Relaxed structures from a DFT study of COS adsorbed on a free monolayer of MoS2

They can include metastable forms and reference structures, such as a clean host or a free molecule. Learned potentials proposed many of the starting structures, and made any amorphous part.

A slab (CMo16OS33), relaxed in r2SCAN+rVV10 with the first atom held:
51
Lattice="12.6927 0 0 -6.3464 10.9922 0 0 0 20" pbc="T T F"
S 1.587 0.916 5
S 4.76 0.917 5.001
S 7.933 0.917 5.002
S 11.105 0.917 4.999
S -0.001 3.666 5
S 3.171 3.664 4.998
S 6.347 3.665 4.999
S 9.519 3.664 5.002
S -1.587 6.414 5.002
S 1.585 6.414 5
S 4.759 6.415 4.998
S 7.933 6.413 5.001
S -3.173 9.161 5.002
S -0.001 9.162 5.002
S 3.172 9.162 5
S 6.347 9.161 5
Mo 0 1.833 6.554
Mo 3.173 1.833 6.555
Mo 6.346 1.834 6.556
Mo 9.521 1.832 6.558
Mo -1.587 4.581 6.556
Mo 1.586 4.581 6.555
Mo 4.758 4.582 6.551
Mo 7.932 4.581 6.557
Mo -3.173 7.329 6.558
Mo -0.001 7.329 6.557
Mo 3.172 7.33 6.555
Mo 6.346 7.329 6.555
Mo -4.76 10.077 6.556
Mo -1.587 10.078 6.558
Mo 1.586 10.077 6.557
Mo 4.76 10.077 6.554
S 1.586 0.917 8.111
S 4.76 0.918 8.113
S 7.933 0.917 8.113
S 11.109 0.915 8.109
S 0 3.664 8.111
S 3.173 3.666 8.109
S 6.341 3.668 8.106
S 9.52 3.665 8.112
S -1.587 6.413 8.112
S 1.587 6.413 8.111
S 4.759 6.412 8.109
S 7.931 6.412 8.113
S -3.174 9.161 8.112
S 0 9.161 8.113
S 3.174 9.162 8.111
S 6.345 9.161 8.111
O 9.799 1.646 11.148
C 8.822 2.245 11.312
S 7.507 3.051 11.527

A slab (CMo16OS33), relaxed in r2SCAN+rVV10 with the first atom held:
51
Lattice="12.6927 0 0 -6.3464 10.9922 0 0 0 20" pbc="T T F"
S 1.587 0.916 5
S 4.761 0.916 4.999
S 7.935 0.915 5.002
S 11.108 0.916 5.002
S 0.001 3.664 5.002
S 3.174 3.665 5
S 6.348 3.664 5
S 9.521 3.663 5.002
S -1.584 6.411 5
S 1.588 6.412 5.002
S 4.76 6.412 5.001
S 7.933 6.411 5
S -3.172 9.16 4.999
S 0.001 9.16 5.001
S 3.174 9.16 5.002
S 6.347 9.16 5
Mo 0.002 1.832 6.557
Mo 3.174 1.832 6.554
Mo 6.348 1.832 6.555
Mo 9.521 1.832 6.557
Mo -1.585 4.58 6.557
Mo 1.588 4.58 6.557
Mo 4.761 4.58 6.556
Mo 7.934 4.58 6.556
Mo -3.172 7.326 6.553
Mo 0.001 7.328 6.557
Mo 3.174 7.328 6.557
Mo 6.348 7.329 6.556
Mo -4.76 10.076 6.555
Mo -1.585 10.076 6.556
Mo 1.588 10.076 6.557
Mo 4.761 10.076 6.557
S 1.589 0.916 8.111
S 4.76 0.917 8.11
S 7.933 0.916 8.112
S 11.108 0.916 8.113
S 0.001 3.664 8.112
S 3.175 3.663 8.111
S 6.347 3.664 8.111
S 9.521 3.664 8.112
S -1.586 6.412 8.112
S 1.587 6.412 8.112
S 4.762 6.412 8.112
S 7.934 6.412 8.111
S -3.173 9.157 8.105
S 0 9.161 8.113
S 3.175 9.16 8.113
S 6.349 9.16 8.112
O -4.509 10.119 11.186
C -3.36 10.14 11.332
S -1.815 10.165 11.521

A slab (CMo16OS33), relaxed in r2SCAN+rVV10 with the first atom held:
51
Lattice="12.6927 0 0 -6.3464 10.9922 0 0 0 20" pbc="T T F"
S 1.587 0.916 5
S 4.761 0.916 5
S 7.934 0.915 5.001
S 11.107 0.915 5.001
S 0.001 3.666 5
S 3.174 3.666 5
S 6.346 3.663 4.999
S 9.522 3.663 4.999
S -1.585 6.414 5.002
S 1.588 6.414 5.002
S 4.761 6.414 5.002
S 7.934 6.413 4.999
S -3.173 9.161 5.002
S 0.002 9.16 5.002
S 3.175 9.161 5.003
S 6.348 9.161 5.004
Mo 0.001 1.833 6.555
Mo 3.174 1.833 6.554
Mo 6.347 1.832 6.555
Mo 9.521 1.832 6.556
Mo -1.585 4.581 6.556
Mo 1.588 4.581 6.556
Mo 4.761 4.581 6.556
Mo 7.934 4.579 6.552
Mo -3.172 7.328 6.557
Mo 0.001 7.329 6.558
Mo 3.175 7.329 6.558
Mo 6.348 7.328 6.557
Mo -4.758 10.078 6.559
Mo -1.585 10.077 6.556
Mo 1.588 10.077 6.558
Mo 4.761 10.077 6.559
S 1.588 0.921 8.11
S 4.76 0.917 8.111
S 7.934 0.917 8.111
S 11.108 0.918 8.112
S 0.001 3.665 8.111
S 3.175 3.664 8.111
S 6.348 3.664 8.11
S 9.52 3.664 8.11
S -1.587 6.412 8.113
S 1.588 6.412 8.113
S 4.762 6.412 8.113
S 7.934 6.407 8.107
S -3.17 9.162 8.111
S 0.001 9.161 8.113
S 3.175 9.161 8.114
S 6.349 9.161 8.115
O -4.591 10.396 11.146
C -4.556 9.25 11.311
S 8.184 7.709 11.526

A slab (CMo16OS33), relaxed in r2SCAN+rVV10 with the first atom held:
51
Lattice="12.6927 0 0 -6.3464 10.9922 0 0 0 20" pbc="T T F"
S 1.587 0.916 5
S 4.761 0.917 5
S 7.934 0.916 5.002
S 11.105 0.916 5.001
S 0 3.665 5.001
S 3.174 3.665 5.001
S 6.347 3.665 5.002
S 9.52 3.664 5.002
S -1.586 6.412 5.002
S 1.587 6.412 5.002
S 4.76 6.412 5.002
S 7.933 6.412 5.002
S -3.173 9.16 5.001
S 0.001 9.16 5.001
S 3.174 9.16 5.002
S 6.347 9.16 5.001
Mo -0.001 1.833 6.554
Mo 3.175 1.833 6.555
Mo 6.347 1.832 6.557
Mo 9.52 1.832 6.557
Mo -1.586 4.58 6.557
Mo 1.588 4.58 6.557
Mo 4.76 4.58 6.558
Mo 7.933 4.58 6.558
Mo -3.173 7.329 6.557
Mo 0.001 7.328 6.557
Mo 3.174 7.328 6.557
Mo 6.347 7.328 6.557
Mo -4.759 10.076 6.557
Mo -1.586 10.077 6.555
Mo 1.587 10.076 6.557
Mo 4.76 10.076 6.556
S 1.586 0.919 8.107
S 4.76 0.915 8.111
S 7.933 0.916 8.112
S 11.107 0.916 8.112
S 0.001 3.664 8.112
S 3.174 3.663 8.113
S 6.347 3.664 8.113
S 9.52 3.664 8.113
S -1.586 6.413 8.113
S 1.587 6.412 8.112
S 4.76 6.412 8.113
S 7.933 6.413 8.113
S -3.171 9.161 8.112
S 0 9.161 8.112
S 3.174 9.161 8.112
S 6.346 9.16 8.111
O 3.121 1.289 11.225
C 2.432 0.366 11.345
S -4.843 10.118 11.498
